Relaxed structures from a DFT study of an O vacancy near the interface of SiO2 on Si(110)

They can include metastable forms and reference structures, such as a clean host or a free molecule. Learned potentials proposed many of the starting structures, and made any amorphous part.

A periodic cell (H6O72Si152, charge +1, net moment 1 μB), relaxed in HSE06:
230
Lattice="10.8886 0 0 0 11.5491 0 -0.1241 0.8352 31.0585" pbc="T T T"
Si 1.678 4.121 0.448
Si 2.948 6.179 0.545
Si 7.88 2.194 0.601
Si 7.918 6.05 0.642
Si 1.476 0.314 0.678
Si 2.946 2.135 0.72
Si 6.697 0.161 0.824
Si 1.413 7.911 0.771
Si 2.698 9.876 0.806
Si 6.602 4.132 0.892
Si 6.746 8.054 0.93
Si 8.155 9.9 0.898
Si 9.511 2.24 2.389
Si 0.105 4.131 2.363
Si 9.528 6.016 2.426
Si -0.003 0.325 2.531
Si 4.088 6.064 2.629
Si 10.872 7.945 2.622
Si 5.389 0.237 2.745
Si 4.096 2.191 2.743
Si 4.017 9.888 2.742
Si 9.586 9.918 2.703
Si 5.386 4.133 2.83
Si 5.401 7.998 2.805
Si 8.205 2.218 4.43
Si 1.31 4.13 4.438
Si 1.305 0.298 4.519
Si 2.673 6.05 4.51
Si 8.209 6.033 4.451
Si 6.845 0.284 4.57
Si 2.662 2.208 4.575
Si 6.845 4.128 4.619
Si 1.313 7.959 4.566
Si 6.852 7.965 4.618
Si 2.638 9.905 4.605
Si 8.188 9.904 4.593
Si 9.511 2.207 6.406
Si -0.017 4.129 6.401
Si 4.067 6.045 6.431
Si 9.512 6.048 6.423
Si -0.027 0.284 6.461
Si 5.435 0.288 6.466
Si 4.066 2.21 6.47
Si 5.44 4.128 6.5
Si -0.026 7.97 6.492
Si 5.434 7.969 6.498
Si 4.07 9.905 6.48
Si 9.52 9.902 6.512
Si 8.143 2.206 8.341
Si 1.345 4.128 8.339
Si 1.351 0.279 8.378
Si 6.781 0.282 8.394
Si 2.707 2.206 8.387
Si 6.783 4.128 8.416
Si 2.712 6.049 8.364
Si 8.139 6.053 8.352
Si 1.355 7.974 8.397
Si 6.776 7.974 8.428
Si 2.714 9.902 8.408
Si 8.134 9.902 8.409
Si 5.417 0.28 10.315
Si 4.056 2.204 10.315
Si 9.507 2.202 10.264
Si -0.026 4.133 10.265
Si 5.417 4.128 10.328
Si 4.061 6.053 10.3
Si 9.504 6.058 10.272
Si -0.016 7.978 10.317
Si 4.062 9.902 10.341
Si 9.509 9.899 10.314
Si -0.022 11.824 10.298
Si 5.42 7.977 10.357
Si 2.673 2.202 12.219
Si 8.138 2.201 12.187
Si 1.327 4.138 12.198
Si 6.784 4.13 12.236
Si 2.695 6.059 12.215
Si 8.141 6.059 12.197
Si 8.151 9.9 12.235
Si 1.328 11.818 12.233
Si 6.786 11.817 12.226
Si 1.334 7.982 12.253
Si 6.781 7.987 12.289
Si 2.698 9.903 12.267
Si 4.059 2.186 14.113
Si 9.514 2.198 14.088
Si -0.034 4.13 14.121
Si 5.4 4.117 14.143
Si 4.077 6.075 14.123
Si 9.493 6.066 14.113
Si 5.411 11.828 14.138
Si -0.029 7.981 14.183
Si 5.414 7.997 14.233
Si 4.034 9.907 14.22
Si 9.488 9.894 14.169
Si -0.035 11.819 14.156
Si 8.198 2.206 16.017
Si 1.45 4.112 15.954
Si 6.777 4.101 16.043
Si 2.705 6.073 16.016
Si 8.065 6.057 15.977
Si 8.059 9.908 16.048
Si 2.754 2.166 16.051
Si 1.288 7.973 16.147
Si 1.302 11.852 16.099
Si 6.771 11.86 16.051
Si 6.694 7.988 16.236
Si 2.651 9.906 16.161
Si 9.493 5.936 17.794
Si 9.62 2.339 17.917
Si 0.17 4.193 17.863
Si 4.107 2.189 17.989
Si 5.445 4.114 17.994
Si 4.016 5.986 17.956
Si 10.653 7.971 17.985
Si 9.378 9.965 17.959
Si 5.436 11.803 17.991
Si 10.807 11.824 18.033
Si 3.962 9.986 18.148
Si 5.238 7.949 18.214
O 8.583 2.772 19.128
O 8.564 5.524 19.102
H 3.202 2.201 19.175
O 0.986 4.327 19.309
O 3.067 5.937 19.296
O 8.469 10.06 19.343
O 6.392 11.707 19.331
O 6.356 4.132 19.377
O 0.83 11.621 19.391
O 3.097 10.293 19.535
Si 7.94 4.149 19.689
O 5.886 7.689 19.731
Si 1.882 5.345 20.201
Si 7.384 10.836 20.25
Si 0.247 7.928 20.264
Si 1.73 10.661 20.331
O 1.022 9.272 20.741
O 1.005 6.577 20.762
H 9.815 7.948 20.917
O 6.595 9.738 21.139
O 8.278 4.147 21.248
Si 6.009 8.237 21.239
O 8.072 11.86 21.294
O 2.5 4.592 21.482
O 1.9 11.437 21.735
O 4.593 8.316 22.055
O 3.05 2.127 22.2
O 6.941 7.277 22.18
O 4.949 3.975 22.356
Si 3.353 3.688 22.475
Si 8.721 4.629 22.698
Si 7.72 0.836 22.774
O 6.623 2.011 22.767
O 9.168 6.191 22.767
Si 2.076 1.024 22.855
O 9.966 3.76 23.23
Si 8.12 7.308 23.302
O 0.722 1.725 23.405
Si 6.099 3.411 23.358
O 9.068 1.298 23.5
O 8.474 8.897 23.491
O 7.369 4.388 23.582
O 7.087 11.198 23.648
Si 4.522 8.409 23.67
Si 10.218 2.326 23.931
O 2.943 3.934 24.04
O 5.926 8.962 24.234
O 3.348 9.369 24.199
O 2.765 11.898 24.158
O 4.283 6.937 24.315
Si 7.324 9.753 24.279
H 0.551 9.594 24.441
O 5.375 3.233 24.81
O 7.922 6.87 24.868
Si 2.531 10.523 24.963
O 0.972 10.133 25.11
Si 3.908 3.682 25.314
O 10.104 2.529 25.548
O 2.086 7.004 25.718
Si 3.673 6.625 25.795
O 7.685 9.963 25.841
O 9.19 4.912 26.128
Si 8.881 6.494 26.113
O 10.354 7.187 26.059
O 3.341 2.468 26.248
O 3.928 5.055 26.163
H 7.654 0.888 26.341
O 3.032 10.747 26.506
Si 9.506 3.457 26.731
Si 0.891 7.003 26.799
O 5.524 11.231 26.849
Si 7.145 11.154 26.793
O 8.118 2.946 27.403
O 8.124 6.974 27.447
O 1.353 1.162 27.583
Si 2.648 2.082 27.62
O 1.041 5.617 27.601
Si 4.174 10.878 27.595
O 1.124 8.173 27.879
O 10.563 3.497 27.964
O 7.529 10.792 28.324
O 3.827 0.982 28.429
O 2.279 3.416 28.434
O 9.867 11.947 28.43
Si 0.919 4.338 28.545
O 9.737 9.344 28.53
O 4.248 9.617 28.581
O 5.856 2.655 28.703
Si 7.298 3.431 28.707
O 6.952 5.001 28.65
Si 7.259 6.588 28.738
O 5.857 7.422 28.728
Si 0.536 12.038 28.814
Si 0.392 9.103 28.948
O 1.145 10.546 28.987
Si 8.979 10.698 28.981
Si 4.837 8.392 29.538
Si 4.859 1.796 29.613
O 8.156 3.064 30.037
O 0.721 4.781 30.078
O 8.146 6.898 30.067
O 0.716 1.292 30.199
O 3.674 7.481 30.225
O 0.416 8.515 30.441
O 3.887 2.684 30.508
O 5.649 12.274 30.487
O 8.935 10.767 30.578
O 5.661 9.156 30.674
H 3.502 10.719 30.711
H 5.463 5.019 30.854

A periodic cell (H6O72Si152), relaxed in HSE06:
230
Lattice="10.8886 0 0 0 11.5491 0 -0.1241 0.8352 31.0585" pbc="T T T"
Si 1.499 0.291 0.617
Si 1.482 4.058 0.567
Si 7.948 6.064 0.643
Si 7.931 2.111 0.658
Si 2.836 5.99 0.722
Si 1.439 7.872 0.66
Si 2.721 9.842 0.711
Si 2.894 2.181 0.784
Si 6.635 7.996 0.804
Si 8.018 9.9 0.779
Si 6.594 0.192 0.853
Si 6.689 4.096 0.856
Si 0.002 0.26 2.492
Si 9.495 2.162 2.46
Si 0 4.087 2.457
Si 9.505 6.021 2.456
Si 10.875 7.933 2.539
Si 9.515 9.874 2.592
Si 4.054 6.014 2.724
Si 5.36 7.972 2.75
Si 3.974 9.862 2.705
Si 5.322 0.229 2.782
Si 4.043 2.192 2.8
Si 5.399 4.099 2.783
Si 1.282 0.257 4.505
Si 8.172 2.171 4.463
Si 1.273 4.107 4.485
Si 8.177 6.026 4.458
Si 1.284 7.944 4.527
Si 8.172 9.876 4.543
Si 6.807 0.247 4.58
Si 2.621 2.186 4.622
Si 6.829 4.102 4.601
Si 2.64 6.023 4.576
Si 6.813 7.952 4.577
Si 2.622 9.874 4.59
Si 9.491 2.179 6.424
Si 10.837 4.112 6.432
Si 9.486 6.037 6.427
Si 5.416 0.259 6.48
Si 10.846 0.258 6.453
Si 4.049 2.186 6.491
Si 5.424 4.107 6.489
Si 4.051 6.028 6.467
Si 5.418 7.955 6.479
Si 10.846 7.953 6.469
Si 4.048 9.881 6.472
Si 9.497 9.88 6.48
Si 1.34 0.262 8.373
Si 6.769 0.263 8.401
Si 2.696 2.191 8.405
Si 8.13 2.188 8.355
Si 1.332 4.114 8.355
Si 6.772 4.113 8.408
Si 2.7 6.036 8.39
Si 8.126 6.041 8.357
Si 1.341 7.96 8.384
Si 6.765 7.963 8.41
Si 2.702 9.886 8.404
Si 8.128 9.886 8.394
Si 4.054 2.194 10.324
Si 9.503 2.191 10.272
Si -0.03 4.123 10.278
Si 5.415 4.119 10.328
Si 4.059 6.045 10.314
Si 9.5 6.049 10.273
Si -0.018 7.968 10.312
Si 5.418 7.971 10.343
Si 4.056 9.891 10.337
Si 9.508 9.889 10.303
Si -0.023 11.815 10.298
Si 5.414 11.817 10.322
Si 2.681 2.199 12.23
Si 8.143 2.195 12.196
Si 1.333 4.133 12.205
Si 6.79 4.126 12.235
Si 2.701 6.054 12.231
Si 8.147 6.055 12.2
Si 8.161 9.896 12.231
Si 1.333 11.814 12.232
Si 6.791 11.811 12.226
Si 1.338 7.977 12.252
Si 6.788 7.984 12.267
Si 2.701 9.899 12.268
Si 4.077 2.189 14.118
Si 9.529 2.197 14.093
Si -0.021 4.13 14.127
Si 4.09 6.076 14.134
Si 9.506 6.066 14.115
Si 5.425 11.827 14.141
Si 5.419 4.12 14.15
Si -0.015 7.98 14.187
Si 5.426 8.001 14.204
Si 4.044 9.908 14.219
Si 9.506 9.895 14.165
Si -0.016 11.82 14.162
Si 8.227 2.21 16.026
Si 1.469 4.118 15.957
Si 6.804 4.104 16.048
Si 2.725 6.078 16.032
Si 8.088 6.066 15.984
Si 6.797 11.865 16.046
Si 2.779 2.176 16.057
Si 8.093 9.918 16.053
Si 1.334 11.859 16.102
Si 1.302 7.976 16.156
Si 6.718 8.001 16.186
Si 2.671 9.905 16.168
Si 9.517 5.959 17.808
Si 9.657 2.351 17.926
Si 0.195 4.218 17.867
Si 4.135 2.196 17.993
Si 5.48 4.117 18.003
Si 4.053 5.989 17.965
Si 10.691 7.987 18.015
Si 9.431 9.991 17.961
Si -0.024 11.845 18.048
Si 5.456 11.805 17.976
Si 5.293 7.954 18.152
Si 3.99 9.988 18.152
O 8.613 2.779 19.128
O 8.598 5.528 19.114
H 3.235 2.204 19.183
O 1.016 4.371 19.305
O 3.134 5.93 19.323
O 8.545 10.133 19.349
O 6.411 11.703 19.309
O 6.391 4.136 19.385
O 0.884 11.648 19.408
O 3.146 10.319 19.543
O 6.109 7.693 19.578
Si 7.975 4.154 19.705
Si 1.932 5.353 20.22
Si 7.427 10.875 20.242
Si 0.32 7.963 20.298
Si 1.796 10.709 20.368
O 1.088 6.61 20.779
O 1.081 9.317 20.763
H 9.89 7.971 20.954
Si 6.156 8.187 21.108
O 6.679 9.718 21.092
O 8.326 4.146 21.257
O 8.055 11.955 21.265
O 2.514 4.543 21.479
O 2.002 11.518 21.745
O 4.693 8.169 21.813
O 7.056 7.221 22.062
O 3.11 2.164 22.447
O 4.971 4.024 22.386
Si 3.375 3.752 22.567
Si 8.77 4.612 22.716
Si 7.71 0.88 22.771
O 6.61 2.05 22.847
O 9.24 6.168 22.802
Si 2.126 1.004 22.982
O 10.006 3.726 23.233
Si 8.156 7.284 23.264
Si 6.102 3.469 23.417
Si 4.519 8.378 23.406
O 8.483 8.876 23.412
O 9.063 1.299 23.513
O 0.739 1.679 23.471
O 7.061 11.186 23.526
O 7.408 4.409 23.585
O 3.273 9.349 23.665
Si 10.233 2.298 23.964
O 5.893 8.972 24.038
O 2.981 4.176 24.088
O 4.201 6.987 24.172
Si 7.316 9.749 24.157
O 2.758 11.804 24.278
H 0.559 9.184 24.675
O 7.849 6.869 24.82
O 0.944 10.053 24.78
Si 2.543 10.276 24.774
O 5.371 3.39 24.871
Si 3.925 3.925 25.391
O 10.113 2.536 25.567
Si 3.627 6.843 25.694
O 1.986 6.947 25.66
O 7.725 9.989 25.697
O 10.272 7.112 25.935
O 9.013 4.855 26.119
Si 8.788 6.454 26.075
O 4.045 5.342 26.186
O 3.219 9.956 26.224
O 3.26 2.791 26.32
H 6.002 11.773 26.358
Si 9.446 3.425 26.741
Si 0.787 7.035 26.736
Si 6.681 10.554 26.809
Si 4.125 8.8 26.952
O 5.635 9.354 27.042
O 8.143 2.737 27.429
O 8.094 7.003 27.425
O 1.39 1.327 27.587
O 0.987 8.346 27.638
Si 2.652 2.325 27.731
O 0.867 5.802 27.75
O 10.471 3.609 27.982
O 7.474 10.872 28.177
O 9.872 12.025 28.351
O 2.156 3.648 28.526
O 3.779 8.506 28.523
O 9.681 9.433 28.516
O 3.761 1.531 28.603
Si 0.773 4.473 28.635
Si 0.55 12.126 28.745
Si 7.498 3.291 28.81
O 7.54 4.886 28.762
Si 7.442 6.477 28.801
Si 0.36 9.194 28.841
O 5.949 2.868 28.902
O 5.885 6.916 28.89
O 1.123 10.62 28.906
Si 8.915 10.815 28.863
Si 4.736 7.793 29.623
Si 4.803 2.078 29.706
O 8.317 2.812 30.133
O 8.286 6.987 30.097
O 0.678 1.312 30.183
O 0.519 4.833 30.19
O 0.501 8.503 30.292
O 3.774 6.847 30.513
O 8.781 10.902 30.464
O 5.5 0.899 30.561
O 5.482 8.879 30.562
H 3.552 10.666 30.637
O 3.984 3.035 30.718
H 5.612 4.966 30.782

A periodic cell (H12O145Si304, charge +2), relaxed in HSE06:
461
Lattice="10.8886 11.5491 0 -10.8886 11.5491 0 -0.1241 0.8352 31.0585" pbc="T T T"
Si 1.612 4.143 0.486
Si 2.943 6.163 0.54
Si 1.585 15.595 0.516
Si -2.97 6.021 0.63
Si -9.347 11.849 0.649
Si 7.892 13.68 0.635
Si -2.985 13.752 0.618
Si 1.398 7.883 0.674
Si 1.427 11.819 0.658
Si 2.896 13.634 0.737
Si -2.948 17.62 0.657
Si 2.88 17.57 0.714
Si 1.463 19.429 0.745
Si -8.132 9.849 0.755
Si -2.823 9.878 0.793
Si 2.672 9.851 0.783
Si -4.227 11.75 0.795
Si -7.956 13.754 0.772
Si -4.215 8 0.867
Si 6.747 8.053 0.94
Si 8.163 9.892 0.908
Si 6.677 11.677 0.861
Si 6.621 15.633 0.881
Si -4.257 15.698 0.883
Si -1.358 2.204 2.404
Si 0.071 4.133 2.392
Si -1.392 6.008 2.436
Si -1.407 13.76 2.43
Si 0.053 15.64 2.411
Si -1.35 17.57 2.441
Si 0.045 0.306 2.513
Si -0.045 7.937 2.543
Si -0.047 11.833 2.515
Si 4.083 6.052 2.623
Si -1.378 9.886 2.623
Si 0.015 19.486 2.6
Si -6.858 9.871 2.723
Si 3.987 9.862 2.732
Si -5.502 11.788 2.746
Si 4.073 13.713 2.748
Si 4.081 17.566 2.726
Si -1.278 21.457 2.702
Si -5.494 7.965 2.798
Si 5.39 7.989 2.806
Si 5.359 11.758 2.764
Si -6.81 13.74 2.79
Si 5.392 15.64 2.824
Si -5.501 15.674 2.814
Si 8.21 13.74 4.435
Si 1.301 4.123 4.45
Si -2.698 6.021 4.46
Si 2.661 6.045 4.499
Si 1.285 7.949 4.513
Si -9.571 11.832 4.522
Si 1.28 11.82 4.503
Si -2.707 13.749 4.454
Si 1.297 15.658 4.462
Si -2.682 17.58 4.457
Si -4.052 7.95 4.616
Si 6.849 7.961 4.617
Si -8.235 9.892 4.594
Si -2.715 9.886 4.566
Si 2.618 9.885 4.599
Si 8.198 9.893 4.589
Si -4.061 11.816 4.577
Si 6.839 11.812 4.574
Si 2.641 13.731 4.581
Si -8.233 13.753 4.615
Si 6.846 15.647 4.617
Si -4.05 15.675 4.613
Si 2.662 17.574 4.576
Si 1.322 19.5 4.564
Si -1.374 2.19 6.41
Si -0.023 4.12 6.41
Si -1.385 6.036 6.423
Si 4.059 6.043 6.425
Si -1.387 13.744 6.417
Si -0.029 15.665 6.419
Si -1.377 17.593 6.429
Si -0.021 0.27 6.462
Si -5.461 7.959 6.5
Si -0.033 7.957 6.462
Si 5.431 7.964 6.498
Si -6.822 9.894 6.481
Si -1.377 9.889 6.487
Si 4.06 9.892 6.472
Si -5.459 11.824 6.476
Si -0.037 11.82 6.455
Si 5.431 11.821 6.47
Si 4.058 13.741 6.469
Si -6.82 13.754 6.493
Si -5.453 15.677 6.496
Si 5.437 15.657 6.498
Si 4.067 17.578 6.471
Si -0.022 19.512 6.491
Si -1.368 21.442 6.516
Si 1.346 4.123 8.344
Si -2.751 13.749 8.349
Si 8.145 13.744 8.343
Si -2.753 6.044 8.353
Si 2.71 6.046 8.362
Si -4.111 7.968 8.421
Si 1.351 7.968 8.375
Si 6.776 7.97 8.43
Si -8.175 9.896 8.41
Si -2.753 9.893 8.395
Si 2.711 9.895 8.403
Si 8.135 9.895 8.414
Si -9.534 11.822 8.382
Si -4.108 11.823 8.397
Si 1.348 11.82 8.371
Si 6.779 11.822 8.398
Si 2.704 13.746 8.39
Si -8.18 13.75 8.404
Si -4.106 15.676 8.413
Si 1.342 15.67 8.351
Si 6.783 15.665 8.413
Si -2.748 17.599 8.36
Si 2.71 17.59 8.391
Si 1.355 19.518 8.402
Si -1.378 2.198 10.266
Si -0.022 4.129 10.269
Si -1.381 6.054 10.269
Si 4.063 6.052 10.3
Si -5.465 7.975 10.348
Si -0.012 7.974 10.303
Si -6.824 9.899 10.341
Si -1.374 9.896 10.3
Si 4.063 9.898 10.337
Si -10.907 11.822 10.302
Si -5.467 11.824 10.318
Si -0.02 11.822 10.293
Si 5.418 11.824 10.32
Si -1.38 13.749 10.268
Si 4.057 13.749 10.316
Si -6.827 13.751 10.325
Si -5.468 15.677 10.328
Si -0.025 15.679 10.277
Si 5.419 15.672 10.328
Si -1.381 17.607 10.281
Si 4.065 17.599 10.316
Si -0.012 19.526 10.325
Si -1.377 21.446 10.321
Si 5.423 7.975 10.359
Si 1.335 4.137 12.2
Si -2.741 6.058 12.194
Si 2.703 6.058 12.22
Si 1.341 7.98 12.243
Si -2.727 9.901 12.224
Si 8.156 9.901 12.243
Si -9.555 11.819 12.235
Si -4.094 11.818 12.225
Si 1.336 11.819 12.226
Si 6.789 11.817 12.231
Si 8.142 13.749 12.187
Si -8.206 13.752 12.229
Si -2.744 13.752 12.19
Si 2.679 13.753 12.222
Si -4.097 15.684 12.235
Si 1.333 15.689 12.208
Si 6.789 15.68 12.235
Si -2.74 17.611 12.209
Si 2.699 17.609 12.228
Si -4.097 7.988 12.268
Si 6.787 7.988 12.292
Si -8.185 9.906 12.269
Si 2.703 9.902 12.264
Si 1.34 19.533 12.263
Si -1.367 2.198 14.086
Si -0.027 4.13 14.12
Si -1.386 6.066 14.109
Si 4.087 6.078 14.132
Si -5.463 11.833 14.139
Si 5.418 11.832 14.147
Si -6.813 13.743 14.119
Si 4.067 13.742 14.116
Si -1.358 13.755 14.085
Si -5.471 15.675 14.147
Si -0.023 15.688 14.134
Si 5.407 15.672 14.143
Si -1.386 17.623 14.129
Si 4.081 17.629 14.131
Si -5.47 8.002 14.198
Si -0.019 7.981 14.174
Si 5.423 8.002 14.238
Si -6.844 9.914 14.217
Si -1.382 9.899 14.154
Si 4.043 9.91 14.217
Si -0.021 11.826 14.15
Si -0.02 19.537 14.198
Si -1.395 21.446 14.18
Si -0.027 23.37 14.16
Si 1.459 4.112 15.954
Si -2.815 6.06 15.972
Si 2.71 6.073 16.025
Si -2.809 9.916 16.029
Si -4.084 11.874 16.039
Si -2.659 13.771 16.018
Si 8.204 13.76 16.012
Si -4.081 15.662 16.041
Si 1.459 15.673 15.972
Si 6.784 15.653 16.042
Si -2.8 17.628 16.007
Si 2.713 17.633 16.029
Si 1.301 7.977 16.138
Si 8.075 9.918 16.068
Si -9.568 11.856 16.097
Si 1.322 11.864 16.091
Si 6.78 11.863 16.061
Si -8.12 13.72 16.053
Si 2.769 13.73 16.058
Si -4.179 7.999 16.176
Si 6.701 7.998 16.244
Si -8.222 9.91 16.163
Si 2.66 9.914 16.157
Si 1.294 19.532 16.168
Si -1.39 5.943 17.793
Si -1.378 17.523 17.839
Si -1.261 2.344 17.908
Si 0.171 4.199 17.855
Si -1.478 9.98 17.933
Si -1.238 13.914 17.924
Si 0.189 15.786 17.891
Si 4.028 5.972 17.961
Si -0.222 7.975 17.973
Si -5.419 11.806 17.97
Si -0.058 11.845 18.019
Si 5.448 11.807 18.006
Si -6.755 13.738 17.981
Si 4.12 13.746 17.998
Si -5.422 15.663 17.977
Si 5.459 15.67 17.997
Si 4.038 17.547 17.957
Si -0.201 19.559 18.04
Si -1.479 21.543 17.974
Si -0.047 23.401 18.035
Si -5.604 7.954 18.138
Si -6.894 10 18.136
Si 3.965 9.993 18.147
Si 5.228 7.95 18.21
O -2.294 5.515 19.113
O -2.29 14.329 19.13
O 8.587 14.312 19.12
O -2.306 17.082 19.143
H -7.641 13.752 19.185
H 3.213 13.762 19.183
O 0.981 4.334 19.316
O 3.129 5.862 19.345
O -2.36 10.092 19.33
O -4.474 11.7 19.319
O 0.991 15.968 19.34
O 3.124 17.506 19.322
O 8.512 10.104 19.365
O 0.837 11.632 19.39
O -10.012 11.695 19.394
O 6.4 11.705 19.351
O -4.526 15.685 19.373
O 6.372 15.69 19.381
O 3.096 10.289 19.535
O -7.736 10.362 19.526
O -4.794 7.678 19.568
Si -2.933 4.142 19.689
O 5.866 7.686 19.733
Si -2.944 15.699 19.693
Si 1.881 5.342 20.198
Si -3.47 10.834 20.228
Si 1.914 16.968 20.228
Si 0.255 7.933 20.252
Si 1.73 10.666 20.327
Si -9.076 10.78 20.344
Si 7.406 10.846 20.266
Si 0.331 19.597 20.324
O 1.012 9.281 20.742
O 1.05 6.598 20.762
O 1.096 18.239 20.794
O 1.098 20.955 20.798
H -1.062 7.918 20.915
H -0.977 19.612 21.005
Si -4.772 8.171 21.096
O -4.23 9.695 21.091
O 6.636 9.718 21.135
O -2.588 4.121 21.246
Si 5.991 8.249 21.231
O -2.816 11.875 21.283
O 8.058 11.857 21.347
O -2.654 15.665 21.264
O 2.436 4.572 21.534
O 2.486 16.194 21.519
O 1.902 11.43 21.739
O -8.814 11.675 21.676
O -6.25 8.179 21.776
O 4.561 8.423 22.016
O -3.89 7.198 22.069
O 2.971 13.709 22.199
O -4.039 18.796 22.203
O 4.917 15.506 22.37
O -5.962 15.6 22.42
Si 3.316 15.258 22.499
Si -7.548 15.374 22.582
Si -2.172 4.58 22.709
O -4.349 13.537 22.731
Si -2.181 16.158 22.7
O -1.778 17.73 22.748
O -1.703 6.136 22.81
Si 7.646 12.344 22.824
Si -3.222 12.371 22.757
O 6.549 13.517 22.788
O -7.853 13.83 22.799
Si 2.037 12.577 22.854
Si -8.842 12.548 23.027
O -0.931 15.302 23.232
O -0.945 3.69 23.253
Si -2.788 7.257 23.266
Si -2.838 18.824 23.309
Si -6.433 8.295 23.376
O -2.469 8.852 23.437
O 0.647 13.21 23.398
Si -4.794 14.939 23.355
Si 6.065 14.936 23.368
O 0.629 1.628 23.463
O -1.921 12.88 23.536
O -2.505 20.41 23.508
O -3.537 4.343 23.568
Si 4.441 8.455 23.626
O -3.875 11.16 23.567
O 8.955 12.814 23.616
O -3.523 15.89 23.607
O -7.68 9.234 23.738
O 6.979 11.14 23.654
Si -0.718 13.861 23.943
Si -0.744 2.264 23.992
O -5.067 8.904 24.013
O 4.151 18.375 24.01
O 4.117 6.922 24.104
O 2.917 15.479 24.07
O 3.045 4.473 24.188
O 3.263 9.367 24.205
Si -3.666 9.696 24.175
O 2.742 11.916 24.16
O 5.836 8.892 24.287
Si 7.237 9.707 24.308
O -8.272 11.7 24.273
H 0.426 9.842 24.413
H 0.373 20.62 24.62
O 0.767 21.492 24.591
Si -8.532 10.168 24.743
O -3.075 6.832 24.826
O -5.536 14.748 24.814
O 5.36 14.789 24.83
O -3.019 18.36 24.868
Si 3.225 6.022 25.038
Si 2.49 10.554 24.983
O 0.931 10.178 25.154
Si 3.907 15.278 25.337
O 1.901 6.745 25.518
Si -6.876 15.262 25.488
Si 3.635 18.201 25.537
O -0.792 2.516 25.598
O -0.795 14.076 25.555
O 2.039 18.5 25.625
O -3.293 9.897 25.731
O 7.612 9.91 25.861
O -0.652 7.147 25.967
O -0.541 18.677 25.967
O -1.829 4.86 26.113
Si -2.125 6.448 26.08
O 3.974 16.711 26.087
Si -2.031 18.025 26.108
O 4.031 5.185 26.189
O -7.673 14.136 26.249
O -1.752 16.439 26.169
O -8.046 9.923 26.271
H 7.65 12.385 26.287
O 3.347 14.098 26.312
O -6.492 7.78 26.394
H -4.145 12.222 26.374
O 3.031 10.748 26.508
Si 0.774 6.983 26.693
Si 0.875 18.494 26.74
Si -1.454 3.43 26.756
Si -4.11 10.82 26.792
Si 7.133 11.135 26.808
Si -1.398 14.981 26.755
O -5.601 10.256 26.907
O 5.514 11.24 26.896
Si -6.813 9.226 27.053
O -2.83 6.941 27.436
O -2.762 14.435 27.436
O 8.088 14.36 27.409
O -2.722 18.606 27.437
O 0.88 5.71 27.644
O 1.128 8.247 27.623
Si 4.156 10.875 27.623
O 1.331 12.745 27.564
O -9.514 12.76 27.578
O 1.044 17.133 27.576
Si -8.262 13.746 27.723
Si 2.634 13.652 27.657
O 1.064 19.689 27.794
O -0.441 3.567 28.012
O -0.332 15.042 27.978
O -3.41 10.686 28.241
O 7.559 10.804 28.329
O 2.165 3.578 28.416
O -1.14 9.319 28.442
O -1.058 11.916 28.367
O 9.908 11.937 28.424
O 3.796 12.517 28.452
O 2.26 14.965 28.499
Si 0.793 4.421 28.59
O -7.032 8.904 28.622
O 4.234 9.587 28.578
O -7.128 13.002 28.587
Si 0.902 15.89 28.573
O -3.755 16.6 28.64
O -1.142 20.886 28.558
O -3.778 4.88 28.687
O 5.881 7.422 28.719
O 5.839 14.165 28.741
Si 7.326 14.848 28.746
Si -3.566 18.195 28.743
Si -3.572 6.471 28.783
Si 0.421 9.099 28.802
Si -10.298 12.024 28.787
Si 0.496 12.031 28.766
O -4.982 14.383 28.814
Si -3.504 15.015 28.759
O -5.03 7.147 28.876
O 1.147 10.55 28.883
Si -1.953 10.651 28.881
Si 0.417 20.631 28.914
O 1.168 22.069 28.931
Si 9.011 10.707 28.991
Si 4.848 8.371 29.543
Si -6.163 8 29.65
Si 4.835 13.316 29.652
Si -6.079 13.586 29.676
O 0.615 4.837 30.131
O -2.649 6.836 30.074
O 8.168 14.445 30.07
O -2.626 14.647 30.077
O 0.688 16.352 30.097
O -2.71 18.534 30.083
O 3.69 7.447 30.22
O -10.133 12.813 30.185
O 0.665 12.793 30.176
O 0.522 8.456 30.271
O 3.728 18.548 30.437
O 0.508 20.012 30.393
O -2.021 10.712 30.484
O 5.625 12.244 30.522
O -5.341 12.431 30.519
O 3.856 14.205 30.534
O 8.94 10.786 30.587
O -5.407 8.985 30.674
O 5.663 9.144 30.677
H -7.337 10.687 30.654
H 3.486 10.72 30.697
O -6.893 14.555 30.673
H 5.497 16.467 30.834
H -5.355 16.632 30.817
